Relaxed structures from a DFT study of interstitial H near the interface of SiO2 on the polar faces of Al0.25Ga0.75N

They can include metastable forms and reference structures, such as a clean host or a free molecule. Learned potentials proposed many of the starting structures, and made any amorphous part.

A periodic cell (Al20Ga59H7N75O73Si33, charge +1), relaxed in HSE06:
267
Lattice="11.4786 0 0 -0.4415 11.4701 0 0.8757 -0.6175 24.9292" pbc="T T T"
N 2.273 8.826 0.411
N 8.493 7.171 0.48
N 9.406 4.159 0.689
N 6.243 4.893 0.745
N 3.289 5.725 0.725
N 0.152 6.44 0.702
N 5.436 7.905 0.657
N 4.623 11.05 0.671
N 1.845 0.404 0.839
N 7.238 1.941 0.843
N 10.757 9.555 0.846
N 7.825 10.291 0.836
N 10.367 1.126 0.923
N 4.135 2.74 0.917
N 1.032 3.389 0.855
Ga 4.065 9.213 1.098
Ga 6.887 0.11 1.224
Ga 3.685 0.914 1.165
Ga 10.29 7.706 1.234
Ga 11.153 4.698 1.345
Ga 8.031 5.405 1.253
Ga 1.903 7.021 1.266
Ga 7.226 8.494 1.302
Al 1.047 10.057 1.276
Ga 9.027 2.402 1.413
Ga 2.776 3.989 1.434
Al 5.019 6.162 1.377
Al 0.581 1.654 1.459
Ga 5.91 3.179 1.505
Al 9.505 10.849 1.45
N 4.094 9.176 3.139
N 6.807 0.098 3.233
N 3.704 0.882 3.209
N 8.036 5.452 3.242
N 10.274 7.723 3.213
N 1.109 9.986 3.194
Ga 4.571 11.005 3.173
N 0.63 1.642 3.321
N 11.171 4.691 3.288
N 5.008 6.218 3.277
N 1.97 7.014 3.253
N 7.157 8.487 3.251
N 9.445 10.796 3.318
N 8.975 2.404 3.353
N 5.912 3.203 3.412
N 2.811 3.997 3.363
Ga 1.954 0.327 3.874
Ga 10.328 1.125 3.938
Ga 4.128 2.658 3.945
Ga 9.394 4.213 3.931
Al 6.324 4.978 3.926
Al 3.262 5.752 3.912
Ga 0.162 6.482 3.881
Ga 8.516 7.224 3.9
Al 5.431 7.982 3.864
Al 2.378 8.758 3.879
Ga 10.785 9.5 3.868
Ga 7.66 10.271 3.917
Ga 7.21 1.875 3.972
Ga 1.031 3.438 3.952
H 4.659 11.196 5.116
N 1.953 0.35 5.819
N 6.33 4.978 5.818
N 3.239 5.766 5.811
N 0.191 6.462 5.85
N 8.526 7.259 5.849
N 5.417 8.043 5.773
N 2.419 8.753 5.804
N 10.788 9.52 5.812
N 10.325 1.119 5.868
N 7.198 1.841 5.906
N 4.118 2.653 5.883
N 1.001 3.45 5.879
N 9.447 4.224 5.873
N 7.625 10.324 5.875
N 4.614 11.041 6.112
Al 1.932 6.99 6.425
Ga 0.619 1.631 6.481
Ga 8.994 2.411 6.465
Ga 5.902 3.194 6.502
Ga 2.784 3.973 6.462
Al 11.19 4.706 6.459
Ga 8.085 5.474 6.524
Ga 5.017 6.252 6.508
Ga 10.309 7.752 6.469
Ga 7.181 8.518 6.508
Al 4.14 9.223 6.496
Ga 1.066 10.042 6.466
Ga 9.446 10.786 6.457
Al 6.838 0.116 6.572
Ga 3.658 0.897 6.555
N 11.194 4.677 8.339
N 1.939 6.976 8.322
N 6.786 0.122 8.438
N 0.659 1.584 8.42
N 8.986 2.394 8.38
N 2.82 3.931 8.393
N 10.287 7.782 8.411
N 4.186 9.24 8.391
N 1.079 10.107 8.426
N 9.45 10.774 8.389
N 3.673 0.905 8.48
N 5.873 3.236 8.45
N 8.043 5.454 8.471
N 5.069 6.258 8.496
N 7.142 8.494 8.468
Ga 0.129 6.473 8.945
Ga 2.385 8.769 8.938
Ga 10.318 1.109 8.985
Al 4.124 2.698 8.972
Ga 1.04 3.399 9.045
Ga 9.427 4.176 9.024
Ga 3.282 5.699 9.039
Ga 7.681 10.284 9.037
Al 1.958 0.38 9.081
Ga 7.223 1.932 9.057
Al 6.329 4.964 9.146
Ga 8.524 7.248 9.114
Ga 10.79 9.547 9.092
Ga 4.572 11.054 9.061
Al 5.434 8.015 9.172
N 4.096 2.744 10.799
N 10.308 1.125 10.883
N 9.442 4.114 10.93
N 0.165 6.497 10.865
N 2.367 8.696 10.866
N 7.711 10.298 10.943
N 2.003 0.398 11.021
N 7.264 1.93 10.996
N 0.999 3.317 10.986
N 3.21 5.736 11.017
N 4.54 11.035 11.034
N 6.323 4.943 11.102
N 8.545 7.252 11.051
N 10.841 9.591 11.086
Al 1.882 6.962 11.195
N 5.354 8.087 11.154
Ga 6.807 0.122 11.537
Ga 3.816 1.017 11.53
Ga 11.204 4.681 11.528
Al 0.555 1.548 11.569
Al 9.035 2.38 11.565
Ga 5.829 3.096 11.598
Ga 1.189 10.061 11.597
Ga 9.448 10.842 11.57
Ga 2.751 3.907 11.662
Ga 8.171 5.416 11.669
Ga 10.342 7.747 11.746
Ga 7.23 8.548 11.702
Al 3.951 9.343 11.67
Ga 4.979 6.225 11.81
O 5.069 1.984 13.04
O 2.69 9.739 13.117
O 11.716 0.941 13.177
H 2.796 3.806 13.185
O 6.943 -0.066 13.303
O 9.329 2.139 13.251
O 11.387 5.155 13.26
H 10.553 7.858 13.264
O 8.702 5.25 13.38
O 7.534 8.922 13.466
O 4.975 6.043 13.632
O 9.088 11.046 13.73
Si 10.306 1.085 13.962
Si 7.503 10.414 14.05
Si 10.088 5.238 14.195
O 3.272 7.692 14.639
Si 5.201 2.27 14.653
Si 3.009 9.272 14.694
O 6.379 3.407 14.781
O 4.394 10.038 14.935
Si 4.138 6.354 14.974
O 3.728 2.712 15.148
O 10.172 4.001 15.224
O 10.089 6.549 15.178
O 3.002 5.223 15.257
O 10.639 1.458 15.493
O 5.606 1.012 15.565
O 6.925 10.481 15.57
O 1.16 3.232 15.699
Si 2.692 3.742 15.834
O 1.879 9.543 15.816
O 7.752 5.578 15.896
Si 5.378 10.917 15.865
Si 11.075 2.951 16.018
Si 7.122 4.066 16.074
O 5.045 6.574 16.339
Si 8.943 6.656 16.294
O 8.633 8.251 16.534
O 10.915 9.639 16.649
O 8.139 3.005 16.744
O 5.928 4.264 17.153
Si 0.963 9.381 17.158
O 2.983 3.769 17.402
Si 9.471 9.377 17.357
O 4.9 10.582 17.362
O 10.623 3.051 17.581
O 8.615 10.728 17.643
Si 5.589 5.759 17.667
O 9.461 6.162 17.747
O 1.079 7.924 17.905
Si 9.069 2.957 18.079
O 1.428 10.525 18.23
O 6.917 6.27 18.498
O 4.389 5.629 18.732
Si 3.136 4.6 18.754
Si 5.386 -0.459 18.916
O 8.882 1.579 18.878
Si 8.424 5.764 18.924
O 9.882 8.9 18.854
Si 8.481 0.029 18.968
O 1.831 5.529 18.976
O 4.506 0.888 19.149
O 8.577 4.153 19.073
O 6.911 -0.084 19.194
Si 1.383 7.053 19.263
Si 1.685 -0.379 19.748
O 3.403 3.427 19.824
O 4.461 9.721 19.795
O 2.098 1.171 19.948
O 2.604 7.805 20.007
Si 3.576 1.847 20.082
Si 9.961 9.831 20.184
O 11.198 10.857 20.188
O 8.905 6.481 20.287
O 11.579 6.881 20.26
O 8.67 10.778 20.279
Si 3.267 9.1 20.698
O 2.154 10.265 20.796
Si 10.19 7.115 21.039
O 10.046 8.705 21.322
O 4.286 1.87 21.538
O 5.799 -0.242 22.079
O 3.629 8.659 22.233
Si 5.234 1.159 22.6
O 10.113 6.453 22.556
O 1.536 7.296 23.225
O 6.13 8.622 23.174
O 5.347 4.174 23.251
O 11.482 4.26 23.286
O 6.427 1.935 23.378
O 10.184 1.909 23.399
O 8.785 4.103 23.394
O 2.754 4.694 23.36
O 7.411 6.235 23.365
O 1.546 0.884 23.475
O 4.69 6.593 23.527
Si 2.666 8.372 23.518
Ga 6.042 10.358 23.469
O 8.716 8.312 23.555
O 10.346 10.344 23.598
O 8.206 -0.582 23.653
Ga 7.024 3.722 23.719
Ga 1.186 5.56 23.669
Si 8.966 6.725 23.661
O 1.967 9.849 23.651
O 4.142 0.593 23.764
Si 10.211 3.455 23.801
Si 6.165 7.202 23.812
Ga 11.281 0.59 23.865
Si 4.203 5.07 23.851
Si 2.687 -0.075 24.007
Si 8.898 9.824 23.999
H 8.091 1.34 24.749
H 5.128 2.219 24.839
H 1.936 2.762 24.76
H 11.578 9.039 24.757

A periodic cell (Al20Ga59H7N75O73Si33, net moment 1 μB), relaxed in HSE06:
267
Lattice="11.4786 0 0 -0.4415 11.4701 0 0.8757 -0.6175 24.9292" pbc="T T T"
N 8.501 7.182 0.485
N 2.309 8.838 0.455
N 4.632 11.063 0.599
N 9.413 4.154 0.682
N 6.245 4.894 0.742
N 3.295 5.714 0.715
N 0.167 6.444 0.712
N 5.428 7.934 0.688
N 7.792 10.33 0.849
N 1.891 0.414 0.879
N 10.379 1.136 0.936
N 7.229 1.908 0.879
N 1.041 3.392 0.858
N 10.763 9.565 0.852
N 4.143 2.694 0.963
Ga 8.037 5.406 1.236
Ga 10.3 7.713 1.235
Ga 4.102 9.299 1.225
Ga 3.755 0.848 1.323
Ga 11.161 4.698 1.343
Ga 1.927 7.032 1.27
Ga 7.226 8.519 1.296
Al 1.062 10.064 1.287
Ga 6.8 0.088 1.358
Ga 9.019 2.395 1.411
Ga 2.795 3.973 1.43
Al 5.019 6.172 1.365
Al 9.495 10.857 1.44
Al 0.6 1.654 1.464
Ga 5.916 3.178 1.51
N 8.058 5.439 3.218
N 10.279 7.723 3.215
N 7.171 8.508 3.238
N 4.118 9.225 3.227
N 1.111 9.985 3.205
N 6.78 0.097 3.308
N 3.736 0.858 3.294
N 0.634 1.645 3.327
N 11.179 4.692 3.288
N 4.984 6.214 3.255
N 1.973 7.016 3.258
N 9.454 10.799 3.313
N 8.982 2.406 3.354
N 5.918 3.22 3.422
N 2.812 3.997 3.364
Ga 1.959 0.33 3.877
Ga 10.332 1.126 3.929
Ga 4.132 2.662 3.948
Ga 1.037 3.438 3.946
Ga 9.402 4.21 3.921
Al 6.33 5.001 3.92
Al 3.259 5.75 3.905
Ga 0.168 6.485 3.874
Ga 8.513 7.223 3.885
Al 5.441 7.976 3.864
Al 2.393 8.76 3.883
Ga 10.79 9.503 3.861
Ga 7.668 10.284 3.912
Ga 4.582 11.02 3.92
Ga 7.215 1.882 3.97
H 6.728 6.72 4.777
N 1.943 0.344 5.823
N 6.325 4.961 5.838
N 3.237 5.759 5.812
N 0.194 6.455 5.85
N 5.409 8.039 5.797
N 2.407 8.744 5.812
N 10.782 9.518 5.81
N 10.324 1.116 5.864
N 7.197 1.839 5.905
N 4.116 2.651 5.888
N 1 3.447 5.878
N 9.446 4.218 5.87
N 8.542 7.254 5.86
N 7.629 10.312 5.872
N 4.602 11.014 5.887
Al 11.189 4.7 6.45
Al 1.934 6.986 6.42
Ga 9.437 10.784 6.444
Al 6.771 0.088 6.482
Ga 3.702 0.845 6.477
Ga 0.621 1.626 6.468
Ga 8.987 2.4 6.454
Ga 5.898 3.174 6.495
Ga 2.784 3.962 6.454
Ga 8.09 5.464 6.524
Ga 5.007 6.248 6.513
Ga 10.321 7.75 6.462
Ga 7.183 8.517 6.504
Al 4.137 9.268 6.455
Ga 1.06 10.037 6.452
N 11.188 4.67 8.335
N 1.936 6.964 8.324
N 6.765 0.109 8.379
N 3.676 0.888 8.433
N 0.654 1.58 8.412
N 8.982 2.388 8.373
N 5.869 3.227 8.447
N 2.815 3.923 8.389
N 10.284 7.775 8.408
N 4.181 9.236 8.368
N 1.071 10.097 8.418
N 9.443 10.769 8.381
N 8.041 5.446 8.473
N 5.064 6.249 8.501
N 7.139 8.485 8.465
Al 4.119 2.679 8.94
Ga 0.124 6.465 8.935
Ga 2.385 8.764 8.913
Al 1.959 0.372 9.04
Ga 10.314 1.104 8.966
Ga 7.214 1.911 9.02
Ga 1.036 3.393 9.031
Ga 9.422 4.167 9.016
Ga 3.28 5.686 9.031
Ga 7.664 10.287 9
Ga 4.566 11.045 9.022
Al 6.325 4.953 9.136
Ga 8.52 7.243 9.103
Ga 10.781 9.541 9.072
Al 5.427 8.012 9.151
N 4.089 2.727 10.776
N 2.362 8.691 10.849
N 10.303 1.119 10.869
N 9.438 4.107 10.925
N 0.16 6.49 10.858
N 7.699 10.295 10.916
N 1.993 0.389 10.991
N 7.259 1.917 10.968
N 0.994 3.311 10.975
N 3.206 5.726 11.014
N 8.539 7.245 11.043
N 4.535 11.025 11.011
N 6.318 4.934 11.097
N 5.347 8.082 11.14
N 10.83 9.582 11.07
Al 1.879 6.956 11.17
Ga 6.798 0.116 11.515
Ga 3.802 0.999 11.482
Al 0.55 1.542 11.546
Al 9.027 2.371 11.544
Ga 11.201 4.675 11.517
Ga 9.437 10.835 11.536
Ga 5.824 3.083 11.575
Ga 2.75 3.893 11.646
Ga 1.177 10.052 11.555
Ga 8.165 5.409 11.659
Ga 10.336 7.74 11.733
Ga 7.223 8.545 11.679
Al 3.946 9.336 11.654
Ga 4.976 6.22 11.796
O 5.085 2.001 13.032
O 2.702 9.723 13.108
O 11.717 0.948 13.16
O 9.322 2.138 13.234
H 2.8 3.781 13.169
O 6.94 -0.069 13.283
O 11.385 5.151 13.251
H 10.55 7.854 13.251
O 8.7 5.256 13.374
O 7.534 8.923 13.445
O 4.979 6.062 13.624
O 9.086 11.046 13.716
Si 10.304 1.085 13.941
Si 7.504 10.414 14.029
Si 10.087 5.24 14.184
Si 5.213 2.278 14.643
O 3.276 7.697 14.664
Si 3.012 9.278 14.689
O 6.384 3.42 14.784
O 4.393 10.05 14.933
Si 4.145 6.357 14.968
O 3.739 2.711 15.149
O 10.174 4.004 15.216
O 3.007 5.222 15.233
O 10.093 6.551 15.171
O 10.639 1.46 15.474
O 5.622 1.02 15.555
O 6.93 10.481 15.551
O 1.165 3.23 15.682
Si 2.697 3.745 15.819
O 1.88 9.555 15.812
O 7.757 5.584 15.898
Si 5.387 10.924 15.857
Si 11.078 2.95 16.001
Si 7.129 4.072 16.076
O 5.054 6.564 16.335
Si 8.951 6.663 16.289
O 8.642 8.258 16.527
O 8.149 3.01 16.738
O 10.92 9.653 16.651
O 5.941 4.262 17.163
Si 0.97 9.395 17.159
O 2.977 3.793 17.387
Si 9.474 9.387 17.355
O 4.92 10.583 17.356
O 10.634 3.05 17.566
O 8.609 10.734 17.637
Si 5.596 5.758 17.669
O 9.47 6.172 17.741
O 1.083 7.94 17.911
Si 9.081 2.962 18.072
O 1.437 10.539 18.229
O 6.925 6.273 18.495
Si 3.133 4.61 18.747
O 4.392 5.634 18.729
Si 5.388 -0.452 18.911
O 8.891 1.585 18.869
Si 8.435 5.772 18.922
O 9.881 8.911 18.852
Si 8.481 0.037 18.965
O 1.831 5.543 18.973
O 4.498 0.893 19.114
O 8.594 4.161 19.063
O 6.911 -0.065 19.192
Si 1.388 7.068 19.271
Si 1.694 -0.375 19.754
O 3.395 3.429 19.805
O 4.458 9.733 19.79
O 2.112 1.172 19.961
O 2.616 7.811 20.009
Si 3.592 1.853 20.074
Si 9.964 9.842 20.184
O 11.201 10.867 20.177
O 8.914 6.492 20.28
O 11.583 6.895 20.267
O 8.673 10.788 20.271
Si 3.277 9.105 20.713
O 2.15 10.259 20.799
Si 10.191 7.127 21.049
O 10.05 8.718 21.32
O 4.345 1.89 21.498
O 5.797 -0.248 22.102
O 3.644 8.66 22.237
Si 5.25 1.166 22.598
O 10.1 6.468 22.558
O 5.367 4.211 23.223
O 6.152 8.643 23.171
O 11.483 4.294 23.286
O 2.768 4.709 23.339
O 1.57 7.317 23.261
O 10.225 1.924 23.377
O 6.438 1.95 23.375
O 8.789 4.101 23.39
O 7.408 6.265 23.399
O 1.562 0.877 23.521
Ga 6.032 10.381 23.536
O 8.215 -0.556 23.584
O 4.685 6.62 23.55
O 8.738 8.34 23.576
Si 2.716 8.381 23.557
O 10.349 10.353 23.635
O 4.138 0.663 23.743
Ga 7.026 3.721 23.724
Ga 1.207 5.574 23.686
Si 8.963 6.755 23.676
O 2.03 9.866 23.686
Si 10.221 3.465 23.795
Si 4.215 5.083 23.844
Si 6.158 7.242 23.843
Ga 11.294 0.596 23.885
Si 8.876 9.864 24.011
Si 2.733 -0.053 24.05
H 8.066 1.261 24.785
H 1.944 2.752 24.764
H 11.586 9.047 24.762
H 5.116 2.111 24.88

A periodic cell (Al20Ga59H7N75O73Si33, net moment 1 μB), relaxed in HSE06:
267
Lattice="11.4786 0 0 -0.4415 11.4701 0 0.8757 -0.6175 24.9292" pbc="T T T"
N 2.267 8.831 0.388
N 8.497 7.167 0.476
N 4.623 11.049 0.532
N 5.445 7.914 0.623
N 9.406 4.153 0.688
N 6.243 4.894 0.74
N 3.291 5.728 0.719
N 0.157 6.442 0.703
N 1.853 0.402 0.821
N 7.231 1.932 0.82
N 10.753 9.558 0.843
N 7.809 10.299 0.812
N 10.368 1.125 0.923
N 4.138 2.731 0.894
N 1.034 3.388 0.851
Ga 4.077 9.251 1.086
Ga 6.832 0.097 1.226
Ga 3.722 0.882 1.168
Ga 8.03 5.403 1.249
Ga 10.29 7.708 1.231
Ga 11.155 4.695 1.34
Ga 1.913 7.033 1.262
Ga 7.219 8.505 1.285
Al 1.05 10.06 1.27
Ga 9.013 2.39 1.407
Ga 2.786 3.98 1.423
Al 5.022 6.178 1.363
Al 9.488 10.848 1.44
Al 0.59 1.647 1.453
Ga 5.908 3.171 1.491
N 4.076 9.136 3.048
N 3.692 0.899 3.146
N 6.818 0.108 3.177
N 8.035 5.452 3.24
N 10.27 7.722 3.211
N 7.151 8.488 3.241
N 1.107 9.984 3.19
N 0.627 1.638 3.317
N 11.169 4.688 3.286
N 5.01 6.216 3.27
N 1.961 7.01 3.253
N 9.44 10.791 3.312
N 8.972 2.404 3.35
N 5.91 3.2 3.404
N 2.81 3.998 3.356
Ga 4.556 10.985 3.511
Al 5.409 7.999 3.84
Ga 1.976 0.331 3.855
Ga 10.324 1.121 3.924
Ga 4.123 2.639 3.923
Ga 1.032 3.434 3.939
Ga 9.389 4.21 3.921
Al 6.319 4.974 3.914
Al 3.262 5.751 3.899
Ga 0.16 6.481 3.872
Ga 8.506 7.229 3.889
Al 2.396 8.761 3.857
Ga 10.785 9.502 3.857
Ga 7.636 10.287 3.898
Ga 7.202 1.855 3.953
H 4.597 10.964 5.301
N 1.959 0.348 5.815
N 6.326 4.97 5.814
N 3.236 5.759 5.807
N 0.186 6.456 5.848
N 8.518 7.258 5.846
N 5.403 8.043 5.774
N 2.426 8.746 5.806
N 10.786 9.517 5.808
N 10.321 1.114 5.862
N 7.192 1.83 5.902
N 4.114 2.642 5.875
N 0.999 3.445 5.873
N 9.442 4.22 5.87
N 7.614 10.326 5.872
Ga 2.785 3.964 6.45
Al 11.187 4.699 6.448
Al 1.929 6.986 6.414
Ga 1.072 10.037 6.45
Ga 9.437 10.781 6.443
N 4.607 11.026 6.36
Ga 0.618 1.623 6.465
Ga 8.986 2.404 6.452
Ga 5.897 3.182 6.489
Ga 8.08 5.47 6.513
Ga 5.016 6.248 6.496
Ga 10.304 7.749 6.456
Ga 7.169 8.52 6.496
Al 6.833 0.114 6.602
Ga 3.658 0.891 6.575
Al 4.134 9.204 6.556
N 11.19 4.667 8.333
N 1.932 6.963 8.321
N 0.651 1.576 8.412
N 8.984 2.391 8.375
N 5.87 3.225 8.449
N 2.817 3.924 8.39
N 10.282 7.773 8.405
N 1.077 10.096 8.422
N 9.448 10.766 8.384
N 6.81 0.123 8.476
N 3.656 0.912 8.515
N 8.04 5.446 8.467
N 5.069 6.243 8.497
N 7.136 8.486 8.469
N 4.174 9.192 8.451
Ga 0.123 6.462 8.933
Ga 2.369 8.751 8.949
Ga 10.311 1.103 8.973
Al 4.12 2.696 8.976
Ga 1.038 3.39 9.032
Ga 9.425 4.169 9.014
Ga 3.28 5.691 9.031
Ga 7.684 10.272 9.04
Ga 4.572 11.04 9.03
Al 1.945 0.371 9.074
Ga 7.226 1.931 9.062
Al 6.326 4.951 9.139
Ga 8.518 7.241 9.104
Ga 10.786 9.539 9.074
Al 5.436 7.992 9.188
N 4.094 2.741 10.809
N 10.303 1.117 10.878
N 9.44 4.106 10.926
N 0.159 6.484 10.856
N 2.352 8.681 10.88
N 1.986 0.383 11.016
N 7.264 1.926 11.003
N 0.996 3.308 10.979
N 3.208 5.725 11.018
N 8.542 7.242 11.047
N 7.709 10.285 10.951
N 4.537 11.023 11.028
N 6.322 4.935 11.103
N 10.833 9.58 11.077
Al 1.875 6.946 11.192
N 5.356 8.073 11.17
Ga 6.8 0.115 11.529
Ga 3.801 0.997 11.479
Ga 11.202 4.672 11.517
Al 0.549 1.541 11.562
Al 9.032 2.373 11.562
Ga 5.83 3.089 11.607
Ga 1.177 10.047 11.587
Ga 9.445 10.834 11.554
Ga 2.747 3.897 11.662
Ga 8.169 5.407 11.662
Ga 10.339 7.737 11.732
Ga 7.231 8.537 11.708
Al 3.948 9.333 11.663
Ga 4.979 6.213 11.811
O 5.098 2 13.05
O 2.7 9.73 13.119
O 11.717 0.944 13.175
H 2.775 3.8 13.187
O 6.943 -0.078 13.298
O 9.33 2.14 13.25
O 11.389 5.148 13.253
H 10.557 7.848 13.251
O 8.704 5.249 13.378
O 7.543 8.914 13.473
O 4.978 6.038 13.636
O 9.089 11.046 13.736
Si 10.306 1.084 13.959
Si 7.508 10.409 14.046
Si 10.091 5.237 14.189
Si 5.22 2.279 14.656
O 3.292 7.699 14.663
Si 3.018 9.278 14.694
O 6.392 3.419 14.796
O 4.395 10.055 14.938
Si 4.148 6.352 14.979
O 3.744 2.716 15.151
O 10.182 4.005 15.225
O 10.096 6.55 15.173
O 3.003 5.228 15.255
O 10.644 1.461 15.49
O 5.625 1.023 15.573
O 6.932 10.481 15.567
O 1.171 3.23 15.696
Si 2.702 3.744 15.829
O 1.879 9.549 15.808
O 7.762 5.581 15.903
Si 5.389 10.925 15.865
Si 11.084 2.951 16.014
Si 7.137 4.068 16.087
O 5.058 6.561 16.345
Si 8.954 6.659 16.293
O 8.641 8.253 16.532
O 10.916 9.648 16.642
O 8.157 3.006 16.749
O 5.949 4.259 17.174
Si 0.965 9.391 17.151
O 2.997 3.777 17.395
Si 9.474 9.384 17.355
O 4.918 10.579 17.362
O 10.64 3.052 17.579
O 8.614 10.732 17.641
Si 5.602 5.756 17.678
O 9.475 6.167 17.745
O 1.08 7.935 17.899
Si 9.088 2.959 18.084
O 1.43 10.538 18.217
O 6.931 6.273 18.503
Si 3.141 4.605 18.75
O 4.399 5.629 18.739
O 9.887 8.905 18.849
Si 5.392 -0.454 18.915
O 8.901 1.58 18.881
Si 8.441 5.769 18.927
Si 8.486 0.033 18.97
O 1.836 5.538 18.954
O 4.5 0.89 19.121
O 8.597 4.158 19.073
O 6.915 -0.063 19.191
Si 1.391 7.061 19.256
Si 1.69 -0.375 19.741
O 3.393 3.429 19.815
O 4.467 9.725 19.788
O 2.106 1.172 19.947
O 2.619 7.807 19.988
Si 3.586 1.85 20.073
Si 9.969 9.833 20.183
O 11.2 10.866 20.171
O 8.921 6.49 20.284
O 11.59 6.881 20.253
O 8.673 10.773 20.275
Si 3.276 9.099 20.697
O 2.154 10.258 20.778
Si 10.207 7.116 21.045
O 10.07 8.707 21.315
O 4.327 1.884 21.503
O 5.793 -0.253 22.065
O 3.627 8.65 22.225
Si 5.247 1.154 22.585
O 10.126 6.445 22.55
O 6.167 8.606 23.095
O 1.527 7.303 23.209
O 6.446 1.935 23.347
O 5.345 4.164 23.252
O 11.488 4.263 23.29
O 2.759 4.709 23.347
O 7.425 6.227 23.346
O 10.195 1.911 23.388
O 8.792 4.099 23.388
O 1.539 0.89 23.469
O 4.704 6.591 23.508
O 8.744 8.304 23.543
Si 2.657 8.38 23.516
Ga 6.035 10.34 23.468
O 1.97 9.864 23.617
O 10.352 10.341 23.594
O 7.774 10.875 23.573
O 4.126 0.627 23.724
Ga 7.027 3.718 23.718
Ga 1.191 5.567 23.675
Si 8.974 6.719 23.658
Si 10.216 3.454 23.802
Si 4.209 5.076 23.847
Si 6.179 7.208 23.782
Ga 11.28 0.586 23.87
Si 2.691 -0.064 23.996
Si 8.893 9.826 23.978
H 8.085 1.331 24.726
H 5.124 2.216 24.817
H 1.936 2.755 24.757
H 11.571 9.043 24.754
